Relaxed structures: R-3m GeSb2Te4(0001) on P63mc ZnS(0001)A [4H polytype]

3 cells of GeSb2Te4(0001) on 4 of ZnS(0001)A, with [1-100] along [11-20]; the film is strained by +2.9% and +2.9% in the plane and −3.5% along its normal. The learned potential PET-MAD placed the film on the substrate, for up to three pairs of terminations. DFT then relaxed up to 6 Å on each side of the interface, with the rest of the substrate held and the rest of the film rigid, and the same atoms of each slab alone.

The interface (6 Ge, 32 S, 12 Sb, 24 Te and 32 Zn atoms), relaxed in r2SCAN+rVV10:
106
Lattice="7.5918 0 0 -3.7959 6.5747 0 0 0 64" pbc="T T F"
S 3.794 2.159 7.419
S -1.864 5.505 7.422
S 1.863 5.505 7.422
Zn 3.795 0.009 8.299
Zn 2.279 3.515 8.355
Zn 5.309 3.516 8.353
Zn 3.794 6.139 8.354
S -0.002 0.02 10.618
S 3.795 0.003 10.645
S -1.886 3.282 10.617
S 1.881 3.282 10.617
Zn 1.915 1.089 11.403
Zn 5.675 1.089 11.402
Zn -0.002 4.406 11.402
Zn 3.793 4.386 11.414
S 1.898 1.096 13.735
S 5.694 1.096 13.735
S 0 4.383 13.735
S 3.796 4.383 13.735
Zn 0 0 14.514
Zn 3.796 0 14.514
Zn -1.898 3.287 14.514
Zn 1.898 3.287 14.514
S 0 0 16.837
S 3.796 0 16.837
S -1.898 3.287 16.837
S 1.898 3.287 16.837
Zn 0 2.192 17.616
Zn 3.796 2.192 17.616
Zn -1.898 5.479 17.616
Zn 1.898 5.479 17.616
S 0 2.192 19.947
S 3.796 2.192 19.947
S -1.898 5.479 19.947
S 1.898 5.479 19.947
Zn 0 0 20.727
Zn 3.796 0 20.727
Zn -1.898 3.287 20.727
Zn 1.898 3.287 20.727
S 0 0 23.05
S 3.796 0 23.05
S -1.898 3.287 23.05
S 1.898 3.287 23.05
Zn 1.898 1.096 23.829
Zn 5.694 1.096 23.829
Zn 0 4.383 23.829
Zn 3.796 4.383 23.829
S 1.894 1.078 26.166
S 5.674 1.111 26.155
S 0.024 4.379 26.154
S 3.798 4.388 26.151
Zn 7.562 0.004 26.927
Zn -1.887 3.308 26.918
Zn 1.917 3.273 26.929
Zn 0.001 6.562 26.954
S 7.523 0.015 29.242
S -1.863 3.353 29.238
S 1.951 3.259 29.261
S 0.007 6.546 29.281
Zn 0.017 2.224 29.994
Zn 3.876 2.196 29.987
Zn 1.899 5.424 30.108
Zn -1.95 5.532 30.07
S -0.089 2.036 32.291
Te 4.265 1.788 32.562
Te -2.446 5.904 32.606
Te 1.388 5.044 32.763
Sb -1.493 3.645 33.798
Sb 1.92 2.51 33.888
Sb 2.677 6.513 34.936
Te 3.81 4.239 36.256
Te 0.234 6.487 36.447
Te 0.103 2.116 36.773
Ge 5.163 2.131 38.155
Ge 1.368 4.322 38.155
Ge -2.428 6.514 38.155
Te 2.65 2.115 39.808
Te -1.145 4.306 39.808
Te 2.65 6.498 39.808
Sb 0.103 2.126 41.756
Sb 3.899 4.318 41.756
Sb 0.103 6.51 41.756
Te 5.178 2.116 43.394
Te 1.383 4.307 43.394
Te -2.413 6.499 43.394
Te 2.651 2.119 46.186
Te -1.145 4.31 46.186
Te 2.651 6.502 46.186
Sb 0.109 2.131 47.826
Sb 3.905 4.322 47.826
Sb 0.109 6.514 47.826
Te 5.185 2.113 49.774
Te 1.389 4.304 49.774
Te -2.407 6.496 49.774
Ge 2.633 2.131 51.43
Ge -1.163 4.322 51.43
Ge 2.633 6.514 51.43
Te 0.124 2.115 53.058
Te 3.92 4.306 53.058
Te 0.124 6.498 53.058
Sb 5.169 2.13 55.023
Sb 1.373 4.321 55.023
Sb -2.423 6.513 55.023
Te 2.652 2.113 56.664
Te -1.144 4.305 56.664
Te 2.652 6.496 56.664

The strained slab of R-3m GeSb2Te4(0001) alone (6 Ge, 12 Sb and 24 Te atoms), relaxed in r2SCAN+rVV10:
42
Lattice="7.5918 0 0 -3.7959 6.5747 0 0 0 38.4" pbc="T T F"
Te 3.238 1.038 7.329
Te -0.558 3.23 7.329
Te 3.238 5.421 7.329
Sb 0.696 1.051 8.971
Sb 4.492 3.242 8.971
Sb 0.696 5.434 8.971
Te 5.767 1.039 10.935
Te 1.971 3.231 10.935
Te -1.825 5.422 10.935
Ge 3.216 1.054 12.561
Ge -0.58 3.246 12.561
Ge 3.216 5.437 12.561
Te 0.704 1.038 14.214
Te 4.499 3.229 14.214
Te 0.704 5.421 14.214
Sb 5.748 1.05 16.163
Sb 1.952 3.241 16.163
Sb -1.844 5.433 16.163
Te 3.232 1.039 17.801
Te -0.564 3.231 17.801
Te 3.232 5.422 17.801
Te 0.704 1.042 20.592
Te 4.5 3.233 20.592
Te 0.704 5.425 20.592
Sb 5.754 1.054 22.233
Sb 1.958 3.246 22.233
Sb -1.838 5.437 22.233
Te 3.238 1.036 24.181
Te -0.558 3.228 24.181
Te 3.238 5.419 24.181
Ge 0.686 1.054 25.836
Ge 4.482 3.246 25.836
Ge 0.686 5.437 25.836
Te 5.769 1.038 27.465
Te 1.973 3.229 27.465
Te -1.823 5.421 27.465
Sb 3.222 1.053 29.43
Sb -0.573 3.245 29.43
Sb 3.222 5.436 29.43
Te 0.705 1.036 31.071
Te 4.501 3.228 31.071
Te 0.705 5.42 31.071

The interface (6 Ge, 32 S, 12 Sb, 24 Te and 32 Zn atoms), relaxed in r2SCAN+rVV10:
106
Lattice="7.5918 0 0 -3.7959 6.5747 0 0 0 64" pbc="T T F"
S -1.9 3.336 7.412
S -3.764 6.56 7.411
S -0.039 6.561 7.413
Zn -0.384 1.977 8.341
Zn 4.178 1.977 8.342
Zn -1.901 5.486 8.299
Zn 1.894 5.923 8.343
S 0.001 2.197 10.612
S 3.793 2.196 10.613
S 1.897 5.48 10.614
S -1.899 5.483 10.654
Zn -1.899 3.304 11.405
Zn 1.897 3.291 11.39
Zn -3.784 6.572 11.405
Zn -0.013 6.571 11.405
S 0 0 13.729
S 3.796 0 13.729
S -1.898 3.287 13.729
S 1.898 3.287 13.729
Zn 1.898 1.096 14.508
Zn 5.694 1.096 14.508
Zn 0 4.383 14.508
Zn 3.796 4.383 14.508
S 1.898 1.096 16.839
S 5.694 1.096 16.839
S 0 4.383 16.839
S 3.796 4.383 16.839
Zn 0 0 17.618
Zn 3.796 0 17.618
Zn -1.898 3.287 17.618
Zn 1.898 3.287 17.618
S 0 0 19.942
S 3.796 0 19.942
S -1.898 3.287 19.942
S 1.898 3.287 19.942
Zn 0 2.192 20.721
Zn 3.796 2.192 20.721
Zn -1.898 5.479 20.721
Zn 1.898 5.479 20.721
S 0 2.192 23.051
S 3.796 2.192 23.051
S -1.898 5.479 23.051
S 1.898 5.479 23.051
Zn 0 0 23.831
Zn 3.796 0 23.831
Zn -1.898 3.287 23.831
Zn 1.898 3.287 23.831
S 3.781 6.557 26.148
S 3.781 0.02 26.151
S -1.881 3.273 26.159
S 1.901 3.29 26.154
Zn 1.864 1.095 26.927
Zn 0.008 4.405 26.916
Zn 3.813 4.368 26.928
Zn 5.692 1.079 26.954
S 1.819 1.108 29.246
S 0.029 4.449 29.243
S 5.693 1.064 29.285
S 3.844 4.349 29.265
Zn -1.822 3.288 29.992
Zn 1.908 3.318 29.999
Zn 3.734 0.052 30.076
Zn 3.789 6.515 30.113
S 1.795 3.124 32.294
Te 3.234 0.42 32.612
Te -1.438 2.879 32.568
Te 3.273 6.132 32.764
Sb 0.396 4.738 33.805
Sb 3.805 3.596 33.888
Sb 0.765 1.022 34.942
Te -1.894 5.324 36.261
Te 5.913 0.993 36.451
Te 1.988 3.197 36.777
Ge 3.252 1.021 38.159
Ge -0.544 3.212 38.159
Ge 3.252 5.404 38.159
Te 0.739 1.004 39.812
Te 4.535 3.196 39.812
Te 0.739 5.387 39.812
Sb 5.784 1.016 41.761
Sb 1.988 3.208 41.761
Sb -1.808 5.399 41.761
Te 3.267 1.005 43.399
Te -0.529 3.197 43.399
Te 3.267 5.388 43.399
Te 0.739 1.008 46.19
Te 4.535 3.2 46.19
Te 0.739 5.391 46.19
Sb 5.79 1.02 47.831
Sb 1.994 3.212 47.831
Sb -1.802 5.404 47.831
Te 3.274 1.002 49.778
Te -0.522 3.194 49.778
Te 3.274 5.386 49.778
Ge 0.722 1.021 51.434
Ge 4.518 3.212 51.434
Ge 0.722 5.404 51.434
Te 5.805 1.004 53.063
Te 2.009 3.196 53.063
Te -1.787 5.387 53.063
Sb 3.258 1.019 55.028
Sb -0.538 3.211 55.028
Sb 3.258 5.403 55.028
Te 0.741 1.003 56.669
Te 4.537 3.194 56.669
Te 0.741 5.386 56.669
